Relaxed structures from a DFT study of Cr on Mo's site beside a vacancy of Te in free-standing monolayer 2H-MoTe2

They can include metastable forms and reference structures, such as a clean host or a free molecule. Learned potentials proposed many of the starting structures, and made any amorphous part.

A slab (CrMo35Te71, charge +1, net moment 3 μB), relaxed in rev-vdW-DF2:
107
Lattice="21.2289 0 0 -10.6145 18.3848 0 0 0 20" pbc="T T F"
Te 14.04 1.948 8.1
Te 3.486 2.092 8.137
Te 1.802 5.178 8.094
Te -3.504 8.302 8.101
Te 17.606 1.837 8.169
Te 10.581 2.041 8.198
Te 7.05 2.065 8.182
Te 5.327 5.118 8.202
Te 8.876 5.114 8.187
Te 12.457 5.078 8.194
Te -1.634 5.225 8.163
Te 14.218 8.121 8.194
Te 3.563 8.19 8.204
Te 7.107 8.174 8.182
Te 10.66 8.15 8.199
Te 0.017 8.259 8.188
Te 5.315 11.229 8.183
Te 8.863 11.22 8.189
Te 12.399 11.211 8.184
Te -5.316 11.259 8.203
Te -1.771 11.303 8.18
Te 1.769 11.26 8.179
Te -7.111 14.32 8.182
Te -3.581 14.335 8.183
Te -0.043 14.315 8.184
Te 3.501 14.266 8.182
Te 7.066 14.271 8.198
Te 10.621 14.285 8.19
Te 1.696 17.327 8.186
Te 5.191 17.274 8.159
Te 8.793 17.33 8.159
Te -8.927 17.427 8.162
Te -5.38 17.409 8.215
Te -1.826 17.378 8.182
Te 16.136 4.988 8.307
Mo 7.037 0.036 10
Mo 3.446 0.101 10
Te -0.392 2.258 9.998
Mo 15.737 2.762 9.999
Mo 12.397 3.028 10
Mo 5.277 3.066 10
Mo 8.821 3.076 10
Mo 1.96 3.293 10
Mo 18.218 3.765 9.999
Mo 3.533 6.124 10
Mo 7.107 6.14 10
Mo 10.67 6.097 10
Mo 14.246 6.073 9.999
Mo 0.173 6.222 10
Mo -3.338 6.421 9.999
Mo -5.26 9.187 10
Mo 1.783 9.238 10
Mo 5.344 9.2 10
Mo 8.878 9.177 10
Mo 12.444 9.167 10
Mo -1.786 9.271 10
Mo 3.536 12.242 10
Mo 7.081 12.23 10
Mo 10.634 12.236 10
Mo -3.543 12.3 10
Mo 0 12.285 10
Mo 14.132 12.275 10
Mo -5.358 15.339 10
Mo -1.814 15.343 10
Mo 1.732 15.296 10
Mo 5.257 15.279 9.999
Mo 8.851 15.293 9.999
Mo -8.865 15.357 9.999
Cr 10.551 17.999 9.999
Mo 6.958 18.183 9.999
Mo -0.053 18.373 10
Mo 3.462 18.351 9.999
Te 16.136 4.987 11.692
Te 17.607 1.837 11.828
Te 10.582 2.041 11.801
Te 7.05 2.065 11.818
Te 5.327 5.118 11.799
Te 8.876 5.113 11.814
Te 12.458 5.078 11.805
Te -1.635 5.224 11.835
Te 14.218 8.121 11.805
Te 3.563 8.19 11.796
Te 7.107 8.174 11.818
Te 10.661 8.15 11.801
Te 0.016 8.258 11.811
Te 5.315 11.23 11.818
Te 8.863 11.22 11.811
Te 12.399 11.211 11.816
Te -5.317 11.259 11.796
Te -1.771 11.303 11.819
Te 1.769 11.26 11.821
Te -7.112 14.32 11.817
Te -3.581 14.335 11.817
Te -0.042 14.316 11.816
Te 3.501 14.267 11.817
Te 7.066 14.272 11.801
Te 10.621 14.286 11.809
Te 1.696 17.327 11.813
Te 5.191 17.274 11.839
Te 8.793 17.331 11.839
Te -8.927 17.427 11.836
Te -5.38 17.409 11.784
Te -1.826 17.378 11.818
Te 14.041 1.949 11.899
Te 3.486 2.092 11.863
Te 1.801 5.178 11.906
Te -3.505 8.301 11.898

A slab (CrMo80Te161, charge +1, net moment 3 μB), relaxed in r2SCAN+rVV10:
242
Lattice="31.8562 0 0 -15.9281 27.5883 0 0 0 20" pbc="T T F"
Te 24.663 1.933 8.122
Te 1.805 5.19 8.109
Te -3.49 8.31 8.125
Te 28.222 1.829 8.187
Te 17.684 2.039 8.203
Te 21.21 2.022 8.216
Te 3.494 2.096 8.156
Te 7.065 2.073 8.204
Te 10.609 2.059 8.205
Te 14.148 2.051 8.205
Te 5.327 5.128 8.213
Te 8.862 5.128 8.206
Te 12.402 5.118 8.205
Te 15.949 5.111 8.209
Te 19.501 5.102 8.206
Te 23.087 5.072 8.213
Te -1.633 5.241 8.186
Te 21.288 8.147 8.216
Te 24.852 8.119 8.214
Te 3.574 8.208 8.223
Te 7.105 8.196 8.199
Te 10.643 8.184 8.204
Te 14.184 8.175 8.205
Te 17.731 8.166 8.205
Te 0.038 8.277 8.201
Te 8.872 11.247 8.207
Te 12.413 11.238 8.204
Te 15.954 11.231 8.206
Te 19.495 11.221 8.205
Te 23.035 11.214 8.205
Te -5.296 11.263 8.218
Te -1.739 11.318 8.202
Te 1.802 11.294 8.196
Te 5.334 11.266 8.201
Te -7.078 14.314 8.204
Te -3.541 14.338 8.201
Te 0.007 14.349 8.202
Te 3.549 14.329 8.204
Te 7.091 14.31 8.203
Te 10.635 14.299 8.204
Te 14.176 14.295 8.205
Te 17.714 14.292 8.205
Te 21.25 14.291 8.21
Te -8.859 17.377 8.205
Te -5.325 17.388 8.206
Te -1.785 17.394 8.204
Te 1.758 17.387 8.202
Te 5.3 17.367 8.202
Te 8.846 17.354 8.204
Te 12.395 17.354 8.206
Te 15.935 17.357 8.204
Te 19.469 17.364 8.206
Te -10.637 20.446 8.205
Te -0.028 20.445 8.204
Te 3.51 20.426 8.202
Te 7.05 20.403 8.203
Te 10.601 20.397 8.199
Te 14.153 20.417 8.207
Te 17.691 20.43 8.205
Te -7.106 20.454 8.206
Te -3.567 20.453 8.205
Te 8.796 23.431 8.2
Te -12.423 23.519 8.204
Te -8.887 23.527 8.208
Te -5.344 23.52 8.207
Te -1.803 23.511 8.205
Te 1.733 23.495 8.204
Te 5.26 23.464 8.2
Te 12.355 23.451 8.213
Te 15.919 23.495 8.203
Te 3.496 26.546 8.2
Te 7.004 26.498 8.205
Te 10.486 26.454 8.174
Te 14.072 26.516 8.171
Te -14.213 26.63 8.183
Te -10.668 26.611 8.222
Te -7.112 26.591 8.206
Te -3.568 26.58 8.206
Te -0.03 26.568 8.206
Te 26.768 4.981 8.313
Mo 7.05 0.039 10
Mo 10.592 0.018 10
Mo 14.134 0.009 10
Mo 3.491 0.101 10
Te -0.379 2.271 10
Mo 26.366 2.761 10
Mo 23.022 3.016 10
Mo 5.283 3.082 10
Mo 8.84 3.084 10
Mo 12.383 3.076 10
Mo 15.925 3.064 10
Mo 19.453 3.062 10
Mo 1.964 3.306 10
Mo 28.846 3.762 10
Mo 3.535 6.13 10
Mo 10.635 6.143 10
Mo 14.177 6.134 10
Mo 17.732 6.127 10
Mo 21.297 6.092 10
Mo 24.884 6.065 10
Mo 0.186 6.242 10
Mo 7.092 6.157 10
Mo -3.344 6.416 10
Mo -5.25 9.194 10
Mo 5.35 9.229 10
Mo 8.873 9.203 10
Mo 12.414 9.198 10
Mo 15.959 9.188 10
Mo 19.505 9.178 10
Mo 23.075 9.163 10
Mo -1.763 9.277 10
Mo 1.798 9.266 10
Mo 17.725 12.247 10
Mo 21.264 12.237 10
Mo -7.077 12.27 10
Mo -3.52 12.303 10
Mo 0.035 12.313 10
Mo 3.565 12.289 10
Mo 7.099 12.272 10
Mo 10.643 12.26 10
Mo 14.183 12.253 10
Mo -8.845 15.331 10
Mo -5.313 15.342 10
Mo 5.319 15.333 10
Mo 8.861 15.317 10
Mo 12.403 15.313 10
Mo 15.944 15.314 10
Mo 19.478 15.316 10
Mo -1.773 15.354 10
Mo 1.775 15.352 10
Mo -7.097 18.407 10
Mo -3.557 18.411 10
Mo -0.014 18.405 10.001
Mo 3.528 18.391 10
Mo 7.069 18.371 10
Mo 10.616 18.368 10
Mo 14.164 18.375 10
Mo 17.698 18.385 10
Mo 21.23 18.399 10
Mo 5.279 21.432 10
Mo 8.823 21.405 10
Mo 12.363 21.412 10
Mo -8.876 21.479 10
Mo -5.338 21.476 10
Mo -1.797 21.469 10
Mo 1.743 21.455 10
Mo 15.922 21.453 10
Mo 19.45 21.468 10
Mo -10.664 24.55 10
Mo -7.115 24.548 10
Mo -3.571 24.538 10
Mo -0.031 24.525 10
Mo 3.503 24.506 10
Mo 7.03 24.459 10
Mo 10.55 24.46 10
Mo 14.137 24.477 10
Mo 17.669 24.548 10
Cr 15.848 27.191 10
Mo 12.243 27.378 10
Mo 8.767 27.533 10
Mo 1.744 27.583 10
Mo 5.262 27.553 10
Te 26.768 4.981 11.687
Te 28.223 1.829 11.812
Te 17.684 2.039 11.797
Te 21.21 2.022 11.785
Te 3.494 2.096 11.844
Te 7.064 2.073 11.797
Te 10.609 2.059 11.795
Te 14.148 2.051 11.796
Te 5.326 5.128 11.788
Te 8.862 5.128 11.795
Te 12.402 5.118 11.795
Te 15.949 5.111 11.792
Te 19.501 5.102 11.795
Te 23.087 5.072 11.787
Te -1.633 5.24 11.814
Te 21.288 8.147 11.785
Te 24.852 8.118 11.786
Te 3.574 8.208 11.777
Te 7.105 8.196 11.802
Te 10.643 8.184 11.797
Te 14.184 8.175 11.796
Te 17.731 8.166 11.796
Te 0.038 8.277 11.799
Te 8.872 11.247 11.794
Te 12.413 11.238 11.797
Te 15.954 11.231 11.795
Te 19.495 11.221 11.796
Te 23.035 11.214 11.796
Te -5.296 11.263 11.783
Te -1.739 11.317 11.798
Te 1.802 11.294 11.805
Te 5.334 11.266 11.8
Te -7.078 14.314 11.797
Te -3.541 14.338 11.8
Te 0.007 14.348 11.799
Te 3.549 14.329 11.797
Te 7.091 14.31 11.798
Te 10.635 14.299 11.797
Te 14.176 14.295 11.796
Te 17.714 14.292 11.796
Te 21.25 14.291 11.791
Te -8.859 17.377 11.796
Te -5.325 17.388 11.795
Te -1.785 17.394 11.797
Te 1.758 17.387 11.799
Te 5.3 17.367 11.799
Te 8.847 17.354 11.796
Te 12.395 17.354 11.795
Te 15.935 17.357 11.796
Te 19.469 17.364 11.794
Te -10.637 20.446 11.795
Te -0.028 20.445 11.797
Te 3.511 20.426 11.798
Te 7.05 20.403 11.798
Te 10.601 20.397 11.801
Te 14.153 20.417 11.793
Te 17.691 20.43 11.795
Te -7.106 20.454 11.794
Te -3.567 20.453 11.796
Te 8.796 23.431 11.801
Te -12.423 23.519 11.796
Te -8.887 23.527 11.793
Te -5.344 23.52 11.794
Te -1.803 23.511 11.796
Te 1.733 23.495 11.797
Te 5.26 23.465 11.801
Te 12.355 23.451 11.788
Te 15.919 23.495 11.797
Te 3.496 26.546 11.8
Te 7.004 26.498 11.795
Te 10.486 26.454 11.826
Te 14.072 26.517 11.828
Te -14.213 26.63 11.817
Te -10.668 26.611 11.779
Te -7.113 26.591 11.795
Te -3.568 26.58 11.795
Te -0.03 26.568 11.795
Te 24.664 1.933 11.878
Te 1.804 5.19 11.891
Te -3.49 8.31 11.875

A slab (CrMo35Te71, net moment 2 μB), relaxed in r2SCAN+rVV10:
107
Lattice="21.2375 0 0 -10.6187 18.3922 0 0 0 20" pbc="T T F"
Te 14.037 1.945 8.121
Te 1.824 5.202 8.117
Te -3.502 8.296 8.124
Te 17.591 1.827 8.183
Te 10.584 2.039 8.218
Te 3.486 2.108 8.179
Te 7.064 2.061 8.188
Te 5.335 5.125 8.237
Te 8.884 5.115 8.202
Te 12.465 5.08 8.21
Te -1.628 5.214 8.193
Te 14.225 8.121 8.212
Te 3.568 8.214 8.209
Te 7.113 8.182 8.197
Te 10.665 8.156 8.218
Te 0.026 8.26 8.212
Te 5.313 11.235 8.202
Te 8.865 11.23 8.205
Te 12.405 11.221 8.202
Te -5.316 11.261 8.22
Te -1.771 11.302 8.198
Te 1.767 11.271 8.189
Te -7.111 14.329 8.199
Te -3.582 14.339 8.198
Te -0.045 14.318 8.201
Te 3.495 14.272 8.196
Te 7.053 14.27 8.206
Te 10.62 14.302 8.214
Te 1.69 17.33 8.198
Te 5.174 17.274 8.176
Te 8.764 17.326 8.176
Te -8.91 17.437 8.17
Te -5.37 17.42 8.231
Te -1.823 17.38 8.195
Te 16.143 4.982 8.316
Mo 7.059 0.038 9.999
Mo 3.466 0.093 9.999
Te -0.419 2.263 10.001
Mo 15.74 2.764 10
Mo 5.311 3.047 10
Mo 12.397 3.03 10
Mo 8.822 3.077 10
Mo 1.916 3.315 10
Mo 18.223 3.749 10
Mo 10.679 6.098 10
Mo 14.256 6.07 10
Mo 0.178 6.219 10
Mo 3.538 6.172 10
Mo 7.131 6.154 10
Mo -3.346 6.405 10
Mo -5.262 9.188 10
Mo 5.347 9.204 10
Mo 8.879 9.189 10
Mo 12.451 9.173 9.999
Mo -1.788 9.272 10
Mo 1.795 9.264 10
Mo 7.079 12.238 9.999
Mo 10.636 12.243 9.999
Mo -3.541 12.305 10
Mo 0 12.288 10
Mo 3.527 12.253 10
Mo 14.141 12.28 9.999
Mo -5.352 15.345 9.999
Mo -1.816 15.347 9.999
Mo 1.729 15.303 9.999
Mo 5.249 15.278 9.999
Mo 8.821 15.285 9.999
Mo -8.862 15.362 9.999
Cr 10.547 17.997 9.999
Mo 6.932 18.188 10
Mo -0.052 18.371 9.999
Mo 3.446 18.352 10
Te 16.142 4.982 11.685
Te 17.59 1.827 11.817
Te 10.584 2.039 11.781
Te 3.487 2.108 11.82
Te 7.064 2.061 11.812
Te 5.335 5.124 11.763
Te 8.884 5.115 11.797
Te 12.465 5.08 11.789
Te -1.628 5.215 11.808
Te 14.225 8.122 11.787
Te 3.568 8.214 11.79
Te 7.113 8.182 11.802
Te 10.665 8.156 11.781
Te 0.026 8.26 11.788
Te 5.313 11.236 11.797
Te 8.865 11.23 11.794
Te 12.405 11.221 11.797
Te -5.316 11.262 11.779
Te -1.771 11.302 11.802
Te 1.767 11.271 11.811
Te -7.111 14.329 11.799
Te -3.582 14.339 11.801
Te -0.045 14.318 11.798
Te 3.495 14.272 11.803
Te 7.053 14.27 11.793
Te 10.62 14.302 11.784
Te 1.69 17.33 11.801
Te 5.174 17.274 11.823
Te 8.764 17.325 11.823
Te -8.91 17.437 11.828
Te -5.37 17.42 11.768
Te -1.823 17.38 11.804
Te 14.037 1.945 11.878
Te 1.824 5.202 11.883
Te -3.503 8.296 11.876

A slab (CrMo35Te71, net moment 2 μB), relaxed in rev-vdW-DF2:
107
Lattice="21.2289 0 0 -10.6145 18.3848 0 0 0 20" pbc="T T F"
Te 14.032 1.945 8.101
Te 1.823 5.195 8.106
Te -3.501 8.291 8.104
Te -8.933 17.428 8.148
Te 17.59 1.831 8.167
Te 10.578 2.036 8.207
Te 3.483 2.103 8.154
Te 7.06 2.056 8.167
Te 5.328 5.115 8.232
Te 8.878 5.11 8.184
Te 12.456 5.075 8.193
Te -1.625 5.201 8.177
Te 14.218 8.119 8.195
Te 3.566 8.212 8.19
Te 7.106 8.176 8.182
Te 10.658 8.151 8.207
Te 0.024 8.254 8.202
Te 5.313 11.234 8.191
Te 8.861 11.225 8.188
Te 12.399 11.213 8.184
Te -5.314 11.257 8.211
Te -1.77 11.299 8.181
Te 1.767 11.266 8.174
Te -7.109 14.323 8.18
Te -3.581 14.334 8.181
Te -0.044 14.313 8.189
Te 3.499 14.269 8.18
Te 7.061 14.274 8.193
Te 10.621 14.292 8.203
Te 1.693 17.323 8.183
Te 5.186 17.272 8.163
Te 8.798 17.336 8.175
Te -5.389 17.419 8.235
Te -1.825 17.372 8.179
Te 16.132 4.984 8.31
Mo 7.058 0.044 10
Mo 3.407 0.101 10
Te -0.427 2.253 10.002
Mo 15.727 2.759 10
Mo 5.307 3.021 10
Mo 12.395 3.027 10
Mo 8.811 3.074 10
Mo 1.926 3.298 10
Mo 18.211 3.749 10.001
Mo 7.132 6.15 10
Mo 10.672 6.088 10
Mo 14.24 6.071 10
Mo 0.171 6.208 10.001
Mo 3.53 6.178 10
Mo -3.339 6.408 10.001
Mo -5.26 9.18 10
Mo 5.343 9.198 10
Mo 8.87 9.186 10
Mo 12.449 9.169 10
Mo -1.791 9.271 10
Mo 1.799 9.259 10
Mo 7.083 12.24 10
Mo 10.634 12.231 10
Mo -3.536 12.303 10
Mo 0.001 12.281 10
Mo 3.526 12.252 10
Mo 14.128 12.28 10
Mo -5.355 15.328 10
Mo -1.818 15.342 10
Mo 1.734 15.298 10
Mo 5.254 15.275 10
Mo 8.83 15.291 10
Mo -8.85 15.366 9.999
Cr 10.578 18.022 10
Mo 6.949 18.185 10
Mo 3.451 18.347 10
Mo -0.052 18.359 10
Te 16.132 4.984 11.691
Te 17.59 1.83 11.833
Te 10.578 2.035 11.793
Te 3.483 2.103 11.846
Te 7.061 2.056 11.833
Te 5.328 5.115 11.769
Te 8.878 5.11 11.816
Te 12.456 5.075 11.807
Te -1.625 5.202 11.825
Te 14.218 8.119 11.805
Te 3.566 8.212 11.81
Te 7.106 8.176 11.819
Te 10.658 8.151 11.793
Te 0.024 8.254 11.799
Te 5.314 11.235 11.808
Te 8.861 11.225 11.811
Te 12.399 11.214 11.815
Te -5.315 11.258 11.789
Te -1.77 11.299 11.82
Te 1.767 11.267 11.826
Te -7.11 14.323 11.819
Te -3.582 14.335 11.819
Te -0.044 14.314 11.811
Te 3.499 14.269 11.819
Te 7.061 14.274 11.807
Te 10.622 14.292 11.796
Te 1.693 17.323 11.817
Te 5.186 17.272 11.837
Te 8.798 17.336 11.824
Te -5.389 17.418 11.764
Te -1.825 17.372 11.821
Te 14.032 1.945 11.899
Te 1.823 5.194 11.895
Te -3.501 8.291 11.896
Te -8.933 17.427 11.851

A slab (CrMo80Te161, net moment 2 μB), relaxed in r2SCAN+rVV10:
242
Lattice="31.8562 0 0 -15.9281 27.5883 0 0 0 20" pbc="T T F"
Te 24.656 1.926 8.125
Te 1.835 5.215 8.117
Te -3.482 8.298 8.127
Te 28.21 1.815 8.188
Te 14.149 2.048 8.204
Te 17.682 2.035 8.203
Te 21.205 2.016 8.215
Te 3.493 2.113 8.18
Te 7.075 2.068 8.194
Te 10.611 2.056 8.209
Te 5.333 5.135 8.231
Te 8.867 5.125 8.204
Te 12.405 5.116 8.204
Te 15.95 5.108 8.21
Te 19.502 5.098 8.206
Te 23.088 5.067 8.214
Te -1.617 5.215 8.198
Te 21.291 8.144 8.217
Te 24.857 8.112 8.215
Te 3.581 8.237 8.21
Te 7.109 8.201 8.198
Te 10.644 8.183 8.208
Te 14.186 8.174 8.205
Te 17.733 8.165 8.205
Te 0.049 8.275 8.213
Te 12.414 11.239 8.204
Te 15.956 11.231 8.207
Te 19.498 11.22 8.205
Te 23.039 11.21 8.206
Te -5.29 11.256 8.22
Te -1.736 11.315 8.201
Te 1.802 11.307 8.192
Te 5.335 11.276 8.206
Te 8.873 11.251 8.205
Te -7.076 14.312 8.204
Te -3.539 14.337 8.2
Te 3.548 14.337 8.202
Te 7.09 14.316 8.202
Te 10.634 14.302 8.205
Te 14.177 14.297 8.205
Te 17.716 14.293 8.206
Te 21.252 14.29 8.211
Te 0.006 14.352 8.203
Te -8.858 17.378 8.206
Te -5.325 17.388 8.207
Te -1.786 17.395 8.203
Te 1.756 17.39 8.2
Te 5.297 17.37 8.202
Te 8.843 17.356 8.203
Te 12.393 17.356 8.206
Te 15.935 17.361 8.206
Te 19.469 17.367 8.207
Te -0.03 20.445 8.204
Te 3.506 20.426 8.201
Te 7.044 20.402 8.201
Te 10.594 20.396 8.2
Te 14.149 20.42 8.206
Te 17.689 20.437 8.206
Te -10.638 20.451 8.208
Te -7.106 20.455 8.206
Te -3.568 20.452 8.204
Te 8.785 23.426 8.198
Te 12.342 23.445 8.209
Te -12.424 23.528 8.204
Te -8.888 23.53 8.208
Te -5.343 23.519 8.208
Te -1.804 23.509 8.204
Te 1.729 23.493 8.203
Te 5.253 23.461 8.2
Te 15.915 23.501 8.21
Te 10.474 26.446 8.177
Te 3.491 26.542 8.199
Te 6.994 26.492 8.203
Te 14.06 26.505 8.174
Te -14.222 26.638 8.179
Te -10.671 26.62 8.228
Te -7.109 26.588 8.204
Te -3.566 26.577 8.204
Te -0.032 26.565 8.205
Te 26.771 4.974 8.315
Mo 7.065 0.042 10
Mo 10.597 0.009 10
Mo 14.134 0.005 10
Mo 3.478 0.098 10
Te -0.409 2.26 10
Mo 26.359 2.757 10
Mo 23.013 3.011 10
Mo 5.315 3.061 10
Mo 8.841 3.082 10
Mo 12.39 3.075 10
Mo 15.925 3.06 10
Mo 19.45 3.057 10
Mo 1.925 3.328 10
Mo 28.847 3.743 10
Mo 10.641 6.137 10
Mo 14.179 6.133 10
Mo 17.734 6.125 10
Mo 21.298 6.088 10
Mo 24.884 6.059 10
Mo 0.191 6.229 10
Mo 3.547 6.19 10
Mo 7.116 6.168 10
Mo -3.338 6.402 10
Mo -5.246 9.186 10
Mo 5.355 9.236 10
Mo 8.873 9.211 10
Mo 12.419 9.199 10
Mo 15.962 9.187 10
Mo 19.508 9.176 10
Mo 23.078 9.159 10
Mo -1.766 9.281 10
Mo 1.816 9.291 10
Mo 17.728 12.248 10
Mo 21.267 12.235 10
Mo -7.073 12.268 10
Mo -3.515 12.305 10
Mo 0.036 12.317 10
Mo 3.561 12.305 10
Mo 7.105 12.283 10
Mo 10.644 12.262 10
Mo 14.184 12.255 10
Mo -8.842 15.331 10
Mo -5.312 15.342 10
Mo 5.317 15.338 10
Mo 8.858 15.322 10
Mo 12.404 15.316 10
Mo 15.945 15.316 10
Mo 19.48 15.318 10
Mo -1.775 15.357 10
Mo 1.775 15.359 10
Mo -10.626 18.4 10
Mo -7.096 18.408 10
Mo -3.556 18.412 10
Mo -0.016 18.406 10
Mo 3.524 18.393 10
Mo 7.065 18.372 10
Mo 10.611 18.366 10
Mo 14.161 18.378 10
Mo 17.699 18.389 10
Mo 5.273 21.429 10
Mo 8.813 21.402 10
Mo 12.355 21.409 10
Mo -8.873 21.481 10
Mo -5.336 21.473 10
Mo -1.798 21.468 10
Mo 1.74 21.454 10
Mo 15.917 21.451 10
Mo 19.448 21.475 10
Mo 10.536 24.447 10
Mo -10.663 24.549 10
Mo -7.113 24.547 10
Mo -3.568 24.535 10
Mo -0.033 24.522 10
Mo 3.497 24.503 10
Mo 7.021 24.455 10
Mo 14.115 24.468 10
Mo 17.671 24.555 10
Cr 15.837 27.186 10
Mo 12.233 27.366 10
Mo 5.255 27.546 10
Mo 8.75 27.524 10
Mo 1.742 27.58 10
Te 26.771 4.974 11.685
Te 28.21 1.815 11.812
Te 14.149 2.048 11.796
Te 17.682 2.035 11.797
Te 21.205 2.016 11.785
Te 3.493 2.113 11.82
Te 7.075 2.068 11.807
Te 10.611 2.056 11.791
Te 5.333 5.135 11.769
Te 8.867 5.125 11.796
Te 12.405 5.116 11.796
Te 15.95 5.108 11.79
Te 19.502 5.098 11.794
Te 23.088 5.067 11.786
Te -1.617 5.215 11.802
Te 21.291 8.144 11.783
Te 24.857 8.112 11.785
Te 3.581 8.237 11.79
Te 7.109 8.201 11.802
Te 10.644 8.183 11.792
Te 14.186 8.174 11.795
Te 17.733 8.165 11.795
Te 0.049 8.275 11.787
Te 12.414 11.239 11.796
Te 15.956 11.231 11.793
Te 19.498 11.22 11.795
Te 23.039 11.21 11.794
Te -5.29 11.256 11.78
Te -1.736 11.315 11.799
Te 1.802 11.307 11.808
Te 5.335 11.276 11.794
Te 8.873 11.252 11.795
Te -7.076 14.312 11.796
Te -3.539 14.337 11.8
Te 3.548 14.337 11.798
Te 7.09 14.316 11.798
Te 10.634 14.302 11.795
Te 14.177 14.297 11.795
Te 17.716 14.293 11.794
Te 21.252 14.29 11.789
Te 0.006 14.352 11.797
Te -8.858 17.378 11.795
Te -5.325 17.388 11.793
Te -1.786 17.394 11.797
Te 1.756 17.39 11.799
Te 5.297 17.37 11.798
Te 8.843 17.356 11.797
Te 12.393 17.356 11.794
Te 15.935 17.361 11.794
Te 19.469 17.367 11.794
Te -0.03 20.445 11.796
Te 3.506 20.426 11.799
Te 7.044 20.402 11.799
Te 10.594 20.396 11.8
Te 14.149 20.42 11.793
Te 17.689 20.437 11.794
Te -10.638 20.451 11.792
Te -7.106 20.455 11.794
Te -3.568 20.452 11.796
Te 8.785 23.426 11.802
Te 12.342 23.445 11.791
Te -12.424 23.528 11.796
Te -8.888 23.53 11.792
Te -5.343 23.519 11.792
Te -1.804 23.509 11.796
Te 1.729 23.493 11.797
Te 5.253 23.461 11.8
Te 15.915 23.501 11.79
Te 10.474 26.446 11.823
Te 3.491 26.542 11.8
Te 6.994 26.492 11.797
Te 14.06 26.505 11.826
Te -14.222 26.638 11.821
Te -10.671 26.62 11.772
Te -7.109 26.588 11.796
Te -3.566 26.577 11.796
Te -0.032 26.565 11.795
Te 24.656 1.926 11.875
Te 1.835 5.215 11.883
Te -3.482 8.298 11.873

A slab (CrMo35Te71, charge -1, net moment 1 μB), relaxed in r2SCAN+rVV10:
107
Lattice="21.2375 0 0 -10.6187 18.3922 0 0 0 20" pbc="T T F"
Te 1.775 5.152 8.14
Te -8.789 17.321 8.134
Te 3.559 2.048 8.168
Te 7.09 2.043 8.248
Te 14.144 2.044 8.248
Te 17.669 2.052 8.171
Te -1.784 5.138 8.162
Te -7.049 14.274 8.229
Te 7.058 14.287 8.233
Te 8.809 17.338 8.158
Te -5.285 17.361 8.249
Te 5.282 17.362 8.235
Te -0.002 1.982 8.323
Te 10.617 2.045 8.279
Te 5.299 5.109 8.275
Te 8.847 5.11 8.273
Te 12.388 5.111 8.274
Te 15.932 5.112 8.275
Te -3.543 8.18 8.254
Te -0.001 8.177 8.271
Te 3.544 8.188 8.25
Te 7.078 8.175 8.269
Te 10.617 8.174 8.287
Te 14.158 8.175 8.27
Te -5.301 11.229 8.277
Te -1.766 11.241 8.258
Te 1.768 11.244 8.257
Te 5.304 11.237 8.277
Te 8.844 11.238 8.269
Te 12.392 11.234 8.266
Te -3.525 14.295 8.256
Te 0.001 14.301 8.271
Te 3.53 14.299 8.26
Te 10.619 14.303 8.253
Te -1.761 17.366 8.257
Te 1.759 17.367 8.256
Cr 10.659 18.17 9.847
Mo 19.422 3.135 9.92
Mo 1.825 3.161 9.921
Mo 3.531 0.017 9.992
Mo 7.095 0.006 10.046
Mo 14.144 0.002 10.043
Mo 17.676 0.032 9.986
Mo 5.294 3.029 10.028
Mo 15.934 3.038 10.03
Mo -3.49 6.134 10.039
Mo 0.002 6.069 10.007
Mo 3.485 6.139 10.031
Mo 1.785 9.205 10.049
Mo -8.801 15.324 10.007
Mo -5.304 15.307 10.039
Mo 5.31 15.319 10.041
Mo 8.811 15.329 10.011
Mo 8.835 3.066 10.064
Mo 12.397 3.066 10.063
Mo 7.078 6.136 10.062
Mo 10.617 6.122 10.072
Mo 14.156 6.138 10.064
Mo -1.786 9.202 10.052
Mo 5.305 9.185 10.063
Mo 8.838 9.2 10.07
Mo 12.398 9.2 10.07
Mo 15.933 9.18 10.065
Mo -7.077 12.262 10.057
Mo -3.524 12.262 10.06
Mo 0.001 12.251 10.06
Mo 3.526 12.263 10.061
Mo 7.077 12.271 10.059
Mo 10.621 12.259 10.051
Mo -1.773 15.328 10.058
Mo 1.772 15.33 10.058
Mo -0.002 18.381 10.061
Te 8.916 17.471 11.732
Te 3.443 2.041 11.793
Te 7.052 2.04 11.847
Te 10.617 2.041 11.848
Te 14.179 2.038 11.845
Te 17.781 2.057 11.792
Te -1.719 5.044 11.825
Te 1.723 5.055 11.834
Te 5.269 5.09 11.811
Te 15.96 5.092 11.816
Te 0.001 8.134 11.802
Te 3.526 8.156 11.848
Te -5.304 11.237 11.847
Te 5.306 11.242 11.848
Te -7.081 14.318 11.842
Te 0.001 14.303 11.847
Te 3.546 14.312 11.848
Te 7.087 14.33 11.845
Te 10.622 14.35 11.796
Te -8.892 17.433 11.756
Te -5.333 17.381 11.803
Te 5.331 17.387 11.812
Te 8.836 5.105 11.862
Te 12.396 5.105 11.862
Te -3.525 8.153 11.853
Te 7.07 8.17 11.864
Te 10.617 8.177 11.857
Te 14.164 8.171 11.866
Te -1.766 11.231 11.858
Te 1.767 11.232 11.858
Te 8.85 11.255 11.854
Te 12.388 11.253 11.856
Te -3.542 14.308 11.85
Te -1.776 17.37 11.854
Te 1.776 17.372 11.853
